Relaxed crystal structures

HoSnBi (Cmcm), relaxed in r2SCAN+rVV10:
{"group": "Cmcm", "cell": {"a": 4.53, "b": 16.553, "c": 4.382}, "sites": [["Ho", "4c", 0, 0.0996, 0.25], ["Sn", "4c", 0, 0.4404, 0.25], ["Bi", "4c", 0, 0.7489, 0.25]]}

CsSnBi (Imm2), relaxed in r2SCAN+rVV10:
{"group": "Imm2", "cell": {"a": 8.001, "b": 11.667, "c": 6.391}, "sites": [["Cs", "4d", 0, 0.3197, 0.355], ["Sn", "4c", 0.1798, 0, 0.2172], ["Bi", "4d", 0, 0.1261, 0.8696]]}

NbRhSn (F-43m), relaxed in r2SCAN+rVV10:
{"group": "F-43m", "cell": {"a": 6.152}, "sites": [["Nb", "4a", 0, 0, 0], ["Sn", "4b", 0.5, 0.5, 0.5], ["Rh", "4c", 0.25, 0.25, 0.25]]}

WRuSn (F-43m), relaxed in r2SCAN+rVV10:
{"group": "F-43m", "cell": {"a": 6.068}, "sites": [["W", "4a", 0, 0, 0], ["Sn", "4b", 0.5, 0.5, 0.5], ["Ru", "4c", 0.25, 0.25, 0.25]]}

KSnBi (P63mc), relaxed in r2SCAN+rVV10:
{"group": "P6_3mc", "cell": {"a": 4.501, "c": 12.925}, "sites": [["K", "2b", "1/3", "2/3", 0.314], ["Sn", "2a", 0, 0, 0.1191], ["Bi", "2b", "1/3", "2/3", 0.0052]]}

TaRhSn (P-62m), relaxed in r2SCAN+rVV10:
{"group": "P-62m", "cell": {"a": 7.684, "c": 3.007}, "sites": [["Ta", "3g", 0.6297, 0, 0.5], ["Sn", "3f", 0.2913, 0, 0], ["Rh", "2c", "1/3", "2/3", 0], ["Rh", "1b", 0, 0, 0.5]]}

TaRhSn (P63/mmc), relaxed in r2SCAN+rVV10:
{"group": "P6_3/mmc", "cell": {"a": 4.594, "c": 5.586}, "sites": [["Ta", "2a", 0, 0, 0], ["Rh", "2c", "1/3", "2/3", 0.25], ["Sn", "2d", "1/3", "2/3", 0.75]]}
